Relaxed structures from a DFT study of Sn on Ga's site at the threading screw (c-type) dislocation in GaN (P63mc)

They can include metastable forms and reference structures, such as a clean host or a free molecule. Learned potentials proposed many of the starting structures, and made any amorphous part.

The defect in the dipole's cell (Ga335N336Sn, net moment 1 μB), relaxed in r2SCAN:
672
Lattice="17.5781 -19.2567 2.5678 20.6375 19.2567 -2.5087 0 0 10.3674" pbc="T T T"
N 15.379 13.298 -1.417
N 16.965 10.532 -1.35
N 23.31 10.566 -1.298
N 24.893 13.335 -1.288
N 20.139 10.549 -1.247
N 18.549 13.308 -1.206
N 21.723 13.323 -1.166
N 20.118 16.082 -0.962
N 23.294 16.095 -0.994
Ga 13.747 8.696 -0.925
Ga 26.501 8.756 -0.865
Ga 15.344 11.45 -0.817
Ga 15.34 5.948 -0.66
Ga 24.903 5.997 -0.65
Ga 16.937 8.7 -0.689
Ga 23.32 8.732 -0.656
Ga 24.917 11.486 -0.724
Ga 20.13 8.715 -0.596
Ga 18.534 11.455 -0.629
Ga 21.727 11.47 -0.598
Ga 16.935 14.205 -0.6
Ga 18.535 5.962 -0.506
Ga 21.723 5.979 -0.5
Ga 20.127 14.211 -0.472
Ga 23.32 14.224 -0.511
N 4.252 3.24 -0.25
Ga 16.948 3.212 -0.323
Ga 20.134 3.225 -0.268
Ga 23.306 3.246 -0.323
Ga 18.517 16.955 -0.264
Ga 21.705 16.964 -0.232
Ga 12.196 0.461 0.023
Ga 15.382 0.467 -0.004
Ga 18.564 0.47 0.011
Ga 21.733 0.482 0.023
Ga 24.876 0.514 0.004
Ga 31.297 2.099 0.039
N 7.495 3.229 0.059
N 32.903 3.215 0.079
N 9.263 0.389 0.236
Ga 2.639 2.286 0.232
Ga 17.006 -2.284 0.328
Ga 23.378 -2.265 0.384
Ga 34.505 2.244 0.399
Ga 5.829 2.285 0.354
Ga 13.824 -2.282 0.487
N 9.05 5.948 0.5
N 31.228 5.956 0.516
Ga 26.559 -2.238 0.605
N 10.617 8.699 0.688
Ga 24.977 -5.019 0.777
N 8.947 -3.143 0.782
N 29.697 3.124 0.816
N 10.737 3.212 0.807
N 29.655 8.729 0.762
N 7.429 -5.919 0.928
Ga 12.243 -5.02 0.917
Ga 10.634 -2.242 0.943
Ga 9.049 2.384 0.873
Ga 7.392 5.03 0.872
Ga 32.876 5.02 0.877
N 12.219 5.942 0.968
N 28.081 5.947 0.979
N 13.789 8.692 1.03
Ga 26.564 -7.787 1.072
N 31.377 -3.164 1.101
Ga 8.983 7.776 1.146
N 26.485 8.729 1.089
N 15.389 11.432 1.136
Ga 10.649 -7.763 1.156
Ga 28.147 -5.007 1.168
N 24.898 11.496 1.231
N 5.814 -3.162 1.318
N 15.368 5.917 1.297
N 24.903 5.954 1.304
N 16.961 8.681 1.265
N 23.311 8.72 1.298
N 18.557 11.449 1.323
Ga 29.737 -7.792 1.43
Ga 9.063 -4.98 1.371
N 13.797 3.135 1.438
N 26.516 3.17 1.386
Ga 10.58 5.022 1.389
Ga 29.739 4.989 1.399
N 18.548 5.93 1.449
N 20.137 8.699 1.357
N 21.726 11.476 1.355
N 16.99 14.19 1.351
N 23.311 14.251 1.443
Ga 7.474 -7.762 1.512
N 34.523 -3.171 1.481
Ga 29.728 -2.213 1.492
N 21.727 5.945 1.454
Ga 12.16 7.783 1.53
N 20.143 14.229 1.481
N 16.969 3.164 1.634
N 23.334 3.183 1.633
Ga 28.115 7.8 1.578
Ga 13.753 10.531 1.632
Ga 31.327 -5.035 1.653
N 7.163 -0.371 1.665
N 28.229 0.373 1.721
N 20.151 3.178 1.687
Ga 26.521 10.567 1.73
N 18.561 16.983 1.689
N 21.721 16.999 1.721
Ga 5.875 -5.027 1.789
N 1.024 -0.41 1.848
N 4.165 -0.39 1.805
N 32.856 -0.341 1.782
Ga 15.343 7.779 1.834
Ga 15.369 13.247 1.813
Ga 7.397 -2.252 1.892
N 36.064 -0.41 1.903
Ga 28.177 2.306 1.911
Ga 13.748 5.025 1.866
Ga 26.531 5.055 1.855
Ga 24.927 7.811 1.867
Ga 16.949 10.521 1.881
Ga 23.333 10.559 1.932
Ga 24.93 13.318 1.94
N 29.533 -0.262 2.011
N 12.249 0.288 1.978
N 15.411 0.394 1.952
N 18.586 0.418 1.966
N 21.771 0.425 1.98
N 24.973 0.415 1.965
Ga 18.541 7.787 1.996
Ga 21.736 7.802 2.009
Ga 20.142 10.538 1.984
Ga 18.554 13.267 2.023
Ga 32.899 -2.279 2.093
Ga 12.227 2.217 2.055
Ga 16.946 5.039 2.099
Ga 23.335 5.059 2.103
Ga 21.737 13.298 2.064
Ga 4.25 -2.279 2.187
N 2.62 2.351 2.188
Ga 20.141 5.05 2.17
Ga 23.327 16.055 2.233
N 15.422 -16.032 2.312
N 18.62 -16.023 2.253
N 17.015 -2.337 2.283
N 20.206 -2.326 2.265
N 23.408 -2.323 2.343
Ga 8.805 0.344 2.311
Ga 15.377 2.286 2.32
Ga 24.947 2.315 2.305
N 5.805 2.38 2.303
Ga 20.138 16.034 2.266
N 13.836 -2.362 2.439
Ga 18.56 2.299 2.402
Ga 21.749 2.309 2.407
N 34.435 2.351 2.359
N 17.001 -13.29 2.512
N 20.212 -13.285 2.513
N 18.612 -5.071 2.489
N 21.809 -5.064 2.534
Ga 31.299 0.637 2.537
N 18.607 -10.549 2.612
N 17.01 -7.811 2.637
N 20.211 -7.807 2.619
N 15.418 -5.08 2.591
N 26.638 -2.347 2.583
Ga 2.602 0.461 2.587
Ga 5.718 0.474 2.585
N 13.795 -13.287 2.672
N 23.424 -13.291 2.691
N 15.404 -10.55 2.697
N 21.813 -10.547 2.685
N 25.005 -5.054 2.733
Ga 17.003 -0.454 2.704
Ga 20.179 -0.445 2.708
Ga 23.367 -0.433 2.737
Ga 34.467 0.447 2.656
Ga 37.655 0.451 2.659
Ga 17.032 -16.979 2.802
N 13.811 -7.815 2.807
N 23.41 -7.803 2.753
Ga 13.844 -0.46 2.756
Ga 26.567 -0.435 2.752
N 8.964 2.27 2.829
N 7.42 5.059 2.825
N 32.837 5.129 2.824
N 25.013 -10.555 2.913
N 12.197 -10.539 2.932
N 12.232 -5.091 2.869
N 10.679 -2.422 2.903
N 26.596 -7.808 3.027
Ga 18.614 -3.201 2.982
Ga 21.799 -3.191 3.016
Ga 4.202 3.212 2.977
Ga 15.419 -14.231 3.138
Ga 18.608 -14.222 3.065
Ga 21.792 -14.221 3.148
N 10.608 -7.771 3.114
N 28.19 -5.083 3.125
Ga 15.442 -3.21 3.072
Ga 10.716 -0.535 3.11
N 9.029 7.765 3.104
Ga 17.015 -11.472 3.246
Ga 20.2 -11.467 3.243
Ga 17.027 -5.96 3.21
Ga 20.206 -5.953 3.185
Ga 24.993 -3.171 3.183
N 31.127 2.458 3.2
Ga 32.877 3.266 3.217
Ga 18.612 -8.713 3.262
Ga 21.794 -8.709 3.323
Ga 23.386 -5.945 3.308
N 9.01 -4.991 3.332
Ga 7.377 3.179 3.271
N 29.595 5.093 3.35
Ga 13.829 -11.467 3.406
Ga 23.381 -11.47 3.402
Ga 15.43 -8.718 3.353
N 29.782 -7.807 3.387
Ga 13.852 -5.974 3.393
Ga 12.302 -3.24 3.371
N 29.896 -2.518 3.423
N 10.625 4.97 3.35
Ga 24.97 -8.717 3.533
N 7.432 -7.754 3.469
N 12.201 7.75 3.488
N 28.054 7.823 3.532
Ga 12.238 -8.704 3.587
Ga 26.548 -5.963 3.594
N 31.413 -5.1 3.601
N 13.788 10.523 3.588
Ga 10.648 -11.471 3.711
Ga 10.655 -5.933 3.737
N 5.846 -4.98 3.747
Ga 28.17 -3.256 3.681
Ga 8.977 5.924 3.724
N 26.483 10.575 3.685
N 13.793 4.984 3.824
N 26.45 5.051 3.809
Ga 31.275 5.967 3.751
N 15.374 7.76 3.789
N 24.89 7.807 3.821
N 16.966 10.529 3.834
N 15.381 13.292 3.766
Ga 9.062 -8.694 3.92
Ga 28.147 -8.719 3.858
N 7.431 -2.171 3.85
N 27.934 2.275 3.867
N 18.551 7.776 3.949
Ga 10.57 8.696 3.916
N 20.142 10.545 3.937
N 23.312 10.563 3.886
N 24.896 13.332 3.895
Ga 29.745 -5.976 4.01
Ga 9.08 -3.165 3.986
N 33.027 -2.345 4.025
Ga 29.716 -0.734 4.047
N 12.239 2.176 3.999
Ga 10.563 3.136 3.999
Ga 29.528 3.319 4.046
N 21.723 7.792 3.961
Ga 29.697 8.732 3.99
N 18.556 13.298 3.977
N 21.726 13.32 4.018
N 4.258 -2.233 4.143
N 16.963 5.01 4.053
N 20.135 5.026 4.123
N 23.299 5.04 4.055
Ga 7.478 -5.929 4.155
Ga 12.151 5.929 4.196
Ga 28.078 6.013 4.21
N 20.125 16.078 4.221
N 23.297 16.092 4.19
Ga 31.387 -3.31 4.342
N 15.38 2.246 4.273
N 24.858 2.281 4.256
Ga 13.747 8.695 4.259
Ga 26.509 8.744 4.317
N 31.386 0.134 4.444
N 18.554 2.264 4.356
N 21.719 2.274 4.36
Ga 15.344 11.446 4.367
Ga 5.898 -3.176 4.543
N 2.652 0.501 4.54
N 5.852 0.536 4.517
Ga 15.34 5.947 4.524
Ga 24.91 5.994 4.533
Ga 16.938 8.699 4.495
Ga 23.323 8.729 4.528
Ga 24.921 11.482 4.459
N 34.523 0.474 4.605
N 37.689 0.489 4.611
Ga 26.471 3.263 4.616
Ga 20.132 8.713 4.588
Ga 18.538 11.449 4.555
Ga 21.73 11.468 4.586
Ga 16.943 14.187 4.586
Ga 34.555 -3.277 4.705
N 13.775 -0.509 4.712
N 16.975 -0.491 4.659
N 20.155 -0.483 4.662
N 23.311 -0.48 4.689
N 26.401 -0.481 4.706
Ga 13.739 3.198 4.661
Ga 18.536 5.961 4.678
Ga 21.726 5.977 4.684
Ga 20.13 14.207 4.712
Ga 23.322 14.222 4.673
N 17.004 -16.917 4.76
N 18.598 -3.227 4.937
Ga 7.508 -0.404 4.904
Ga 28.014 0.517 4.918
N 4.252 3.241 4.934
Ga 16.948 3.212 4.86
Ga 20.136 3.224 4.915
Ga 23.311 3.244 4.859
Ga 18.523 16.949 4.916
N 18.602 -14.176 5.019
N 15.392 -3.232 5.029
N 21.802 -3.224 4.973
Ga 32.989 -0.624 4.992
Ga 4.262 -0.45 5.039
Ga 21.709 16.962 4.951
N 15.4 -14.181 5.095
N 21.8 -14.167 5.102
N 20.21 -5.965 5.139
N 25.012 -3.219 5.144
Ga 1.067 -0.465 5.076
Ga 36.106 -0.482 5.123
N 10.464 -0.406 5.09
N 17.005 -11.443 5.2
N 20.207 -11.439 5.196
N 18.609 -8.704 5.215
N 17.005 -5.966 5.164
Ga 12.196 0.461 5.207
Ga 15.382 0.466 5.18
Ga 18.564 0.47 5.194
Ga 21.733 0.482 5.206
Ga 24.877 0.512 5.184
Ga 31.373 2.019 5.197
N 7.495 3.23 5.242
N 32.911 3.241 5.195
N 15.405 -8.701 5.306
N 21.813 -8.705 5.277
N 13.796 -5.961 5.349
N 23.416 -5.965 5.264
N 12.166 -3.205 5.334
N 23.408 -11.45 5.356
N 13.805 -11.431 5.36
N 9.263 0.389 5.42
Ga 2.639 2.287 5.416
Ga 15.416 -16.062 5.547
Ga 18.602 -16.052 5.481
N 12.198 -8.697 5.543
N 25.012 -8.721 5.49
Ga 17.006 -2.284 5.512
Ga 20.192 -2.279 5.493
Ga 5.83 2.286 5.537
N 26.613 -5.964 5.554
N 28.235 -3.185 5.644
Ga 23.378 -2.265 5.568
Ga 34.49 2.257 5.572
Ga 17.01 -13.303 5.741
Ga 20.193 -13.297 5.742
N 10.601 -11.45 5.669
N 10.59 -5.932 5.697
Ga 18.61 -5.034 5.719
Ga 13.824 -2.283 5.671
N 9.05 5.948 5.684
N 31.227 5.959 5.706
Ga 18.606 -10.545 5.842
N 28.195 -8.731 5.816
Ga 20.203 -7.788 5.849
Ga 15.425 -5.037 5.821
Ga 21.795 -5.03 5.763
Ga 26.556 -2.238 5.789
Ga 13.835 -13.286 5.902
Ga 23.375 -13.303 5.917
Ga 15.426 -10.541 5.927
Ga 21.791 -10.544 5.914
N 9.018 -8.691 5.876
Ga 17.019 -7.789 5.868
N 10.617 8.701 5.872
N 29.653 8.731 5.946
Ga 13.833 -7.788 6.037
Ga 23.388 -7.788 5.982
N 29.788 -5.96 5.968
Ga 24.975 -5.02 5.961
N 8.947 -3.144 5.965
N 29.681 3.14 5.989
N 10.738 3.213 5.991
Ga 24.976 -10.556 6.141
N 7.43 -5.921 6.112
Ga 12.243 -5.021 6.101
Ga 10.634 -2.243 6.127
Ga 9.05 2.384 6.057
Ga 7.392 5.031 6.056
Ga 32.874 5.011 6.053
Ga 12.237 -10.538 6.158
N 12.219 5.942 6.152
N 28.071 5.957 6.157
N 13.789 8.693 6.214
Ga 10.649 -7.766 6.34
Ga 26.563 -7.789 6.256
N 31.376 -3.172 6.279
Ga 8.983 7.777 6.329
N 26.481 8.733 6.271
N 15.389 11.434 6.32
Ga 28.143 -5.014 6.352
N 16.961 8.682 6.449
N 24.897 11.498 6.414
N 5.815 -3.163 6.501
N 15.368 5.917 6.48
N 24.899 5.958 6.488
N 20.136 8.701 6.541
N 23.309 8.721 6.481
N 18.555 11.452 6.508
N 21.724 11.477 6.539
N 16.986 14.199 6.538
Ga 29.736 -7.796 6.614
Ga 9.063 -4.982 6.555
N 13.797 3.135 6.622
N 26.499 3.179 6.569
Ga 10.58 5.022 6.572
Ga 29.726 4.99 6.574
N 18.547 5.931 6.633
N 21.725 5.947 6.638
N 23.31 14.252 6.627
Ga 7.475 -7.765 6.696
N 34.539 -3.201 6.662
Ga 29.713 -2.244 6.675
Ga 12.16 7.784 6.714
N 20.142 14.23 6.665
Ga 31.326 -5.044 6.832
N 7.164 -0.371 6.848
N 16.968 3.164 6.817
N 23.327 3.186 6.816
Ga 28.111 7.804 6.759
Ga 13.753 10.532 6.816
N 28.165 0.375 6.898
N 20.148 3.179 6.871
Ga 26.52 10.569 6.913
N 18.559 16.983 6.869
N 21.72 16.999 6.905
Ga 5.876 -5.029 6.973
N 1.033 -0.411 7.031
N 4.168 -0.391 6.989
N 32.972 -0.446 6.956
Ga 26.527 5.063 7.039
Ga 15.343 7.779 7.018
Ga 15.369 13.25 6.998
Ga 7.398 -2.252 7.075
N 36.091 -0.414 7.082
N 15.411 0.394 7.135
N 18.584 0.418 7.15
N 24.957 0.419 7.147
Ga 28.157 2.322 7.082
Ga 13.748 5.025 7.05
Ga 24.926 7.814 7.051
Ga 16.948 10.522 7.065
Ga 23.332 10.56 7.116
Ga 24.929 13.319 7.124
N 29.418 -0.31 7.227
N 12.249 0.288 7.162
N 21.766 0.426 7.163
Ga 12.227 2.218 7.239
Ga 18.54 7.788 7.18
Ga 21.735 7.803 7.193
Ga 20.141 10.54 7.168
Ga 18.55 13.272 7.208
Ga 21.736 13.299 7.247
Ga 32.918 -2.335 7.29
Ga 16.945 5.04 7.282
Ga 23.332 5.062 7.286
N 18.62 -16.023 7.437
Ga 4.252 -2.28 7.371
N 20.205 -2.326 7.449
N 2.619 2.351 7.372
Ga 20.14 5.05 7.354
Ga 20.136 16.035 7.449
Ga 23.326 16.056 7.417
N 15.425 -16.032 7.503
N 17.014 -2.337 7.467
N 23.407 -2.322 7.527
Ga 8.806 0.344 7.494
Sn 31.282 0.792 7.514
Ga 15.377 2.287 7.503
Ga 24.937 2.319 7.487
N 34.405 2.347 7.547
N 5.805 2.38 7.487
N 13.836 -2.361 7.622
Ga 18.559 2.299 7.586
Ga 21.746 2.31 7.591
N 17.002 -13.289 7.695
N 20.212 -13.285 7.697
N 18.612 -5.07 7.673
N 21.809 -5.064 7.718
N 18.607 -10.549 7.796
N 17.011 -7.811 7.821
N 20.211 -7.807 7.803
N 15.418 -5.08 7.775
N 26.637 -2.339 7.769
Ga 34.506 0.431 7.844
Ga 37.668 0.449 7.844
Ga 2.607 0.461 7.771
Ga 5.719 0.474 7.769
N 13.794 -13.284 7.857
N 23.424 -13.29 7.875
N 15.404 -10.549 7.88
N 21.814 -10.547 7.868
N 23.411 -7.802 7.937
N 25.006 -5.053 7.916
Ga 13.843 -0.46 7.94
Ga 17.002 -0.454 7.888
Ga 20.177 -0.445 7.892
Ga 23.359 -0.432 7.92
Ga 26.542 -0.429 7.939
Ga 17.033 -16.979 7.988
N 13.811 -7.815 7.991
N 8.964 2.27 8.013
N 7.421 5.06 8.009
N 32.843 5.145 8.012
N 25.014 -10.553 8.097
N 12.196 -10.537 8.115
N 12.231 -5.09 8.053
N 10.679 -2.422 8.087
Ga 18.608 -14.222 8.248
N 26.598 -7.804 8.211
Ga 18.613 -3.201 8.166
Ga 21.799 -3.191 8.2
Ga 4.202 3.212 8.16
Ga 15.418 -14.228 8.32
Ga 21.793 -14.221 8.332
N 10.608 -7.77 8.297
N 28.194 -5.071 8.311
Ga 15.442 -3.21 8.256
Ga 10.716 -0.535 8.294
N 9.029 7.766 8.287
Ga 17.015 -11.471 8.43
Ga 20.2 -11.466 8.427
Ga 18.612 -8.713 8.445
Ga 17.027 -5.96 8.394
Ga 20.206 -5.952 8.368
Ga 24.994 -3.17 8.366
Ga 15.43 -8.717 8.536
Ga 21.795 -8.708 8.507
Ga 23.387 -5.944 8.492
N 9.01 -4.99 8.516
N 31.074 2.643 8.498
Ga 7.377 3.179 8.455
Ga 32.882 3.307 8.462
N 10.625 4.97 8.534
N 29.561 5.154 8.528
Ga 13.828 -11.466 8.587
Ga 23.382 -11.469 8.585
N 29.782 -7.804 8.571
Ga 13.852 -5.973 8.577
Ga 12.302 -3.24 8.554
N 29.917 -2.498 8.615
Ga 24.971 -8.715 8.717
N 7.431 -7.753 8.652
N 12.202 7.751 8.672
N 28.043 7.846 8.714
Ga 12.237 -8.703 8.77
Ga 26.552 -5.957 8.779
N 31.414 -5.096 8.782
N 13.789 10.526 8.772
Ga 10.648 -11.469 8.895
Ga 10.655 -5.932 8.921
N 5.845 -4.98 8.931
Ga 28.179 -3.242 8.87
Ga 8.977 5.924 8.908
Ga 31.264 5.977 8.929
N 26.478 10.584 8.868
Ga 28.147 -8.717 9.043
N 7.43 -2.171 9.034
N 27.927 2.289 9.047
N 13.793 4.984 9.008
N 26.444 5.059 8.996
N 15.374 7.761 8.973
N 24.886 7.812 9.005
Ga 9.062 -8.692 9.103
N 18.55 7.777 9.133
N 21.72 7.794 9.145
Ga 10.57 8.697 9.1
Ga 29.747 -5.973 9.194
Ga 9.08 -3.164 9.17
N 33.012 -2.323 9.231
N 12.239 2.176 9.183
Ga 10.563 3.137 9.183
N 16.963 5.01 9.236
N 23.295 5.041 9.239
Ga 29.695 8.738 9.173
Ga 7.478 -5.928 9.339
N 4.258 -2.233 9.326
Ga 29.719 -0.721 9.263
Ga 29.459 3.404 9.253
N 20.134 5.026 9.307
N 24.851 2.282 9.44
Ga 12.151 5.93 9.379
Ga 28.058 6.046 9.398
Ga 31.389 -3.313 9.537
N 15.379 2.246 9.457
N 18.553 2.264 9.54
N 21.717 2.274 9.544
N 31.373 0.254 9.626
Ga 5.898 -3.175 9.727
N 2.651 0.501 9.724
N 5.851 0.535 9.701
N 16.975 -0.491 9.843
N 20.155 -0.483 9.846
N 34.522 0.468 9.795
N 37.686 0.487 9.798
Ga 13.739 3.198 9.845
Ga 26.458 3.266 9.801
N 17.001 -16.919 9.946
Ga 34.546 -3.262 9.895
N 13.775 -0.509 9.896
N 23.312 -0.479 9.873
N 26.407 -0.471 9.895
N 18.598 -3.226 10.121
Ga 7.507 -0.404 10.088
Ga 28.015 0.529 10.117
N 18.602 -14.175 10.202
N 15.392 -3.231 10.212
N 21.802 -3.223 10.156
Ga 32.95 -0.573 10.183
Ga 4.262 -0.45 10.223
N 15.399 -14.181 10.278
N 21.8 -14.167 10.285
N 17.006 -5.965 10.348
N 20.211 -5.964 10.323
N 25.014 -3.217 10.327
Ga 1.065 -0.466 10.261
Ga 36.104 -0.489 10.312
N 10.464 -0.405 10.274
N 17.005 -11.443 10.384
N 20.207 -11.439 10.38
N 18.609 -8.704 10.399
N 23.417 -5.964 10.448
N 13.808 -11.423 10.542
N 23.409 -11.45 10.539
N 15.406 -8.698 10.49
N 21.814 -8.705 10.461
N 13.796 -5.96 10.533
N 12.166 -3.204 10.518
Ga 15.407 -16.064 10.725
Ga 18.601 -16.051 10.665
N 12.198 -8.693 10.727
N 25.013 -8.719 10.673
N 26.616 -5.96 10.737
Ga 20.192 -2.279 10.677
N 28.244 -3.174 10.829
Ga 17.01 -13.304 10.924
Ga 20.193 -13.297 10.926
N 10.601 -11.44 10.853
N 10.59 -5.929 10.88
Ga 18.61 -5.034 10.903
Ga 21.796 -5.03 10.947
Ga 18.607 -10.545 11.026
N 28.196 -8.729 11
Ga 20.203 -7.788 11.033
Ga 15.426 -5.036 11.005
Ga 13.843 -13.273 11.084
Ga 23.375 -13.303 11.101
Ga 15.428 -10.537 11.11
Ga 21.792 -10.544 11.098
N 9.017 -8.685 11.059
Ga 17.02 -7.788 11.052
Ga 13.833 -7.787 11.221
Ga 23.388 -7.787 11.165
N 29.791 -5.955 11.151
Ga 24.976 -10.556 11.325
Ga 12.237 -10.534 11.342
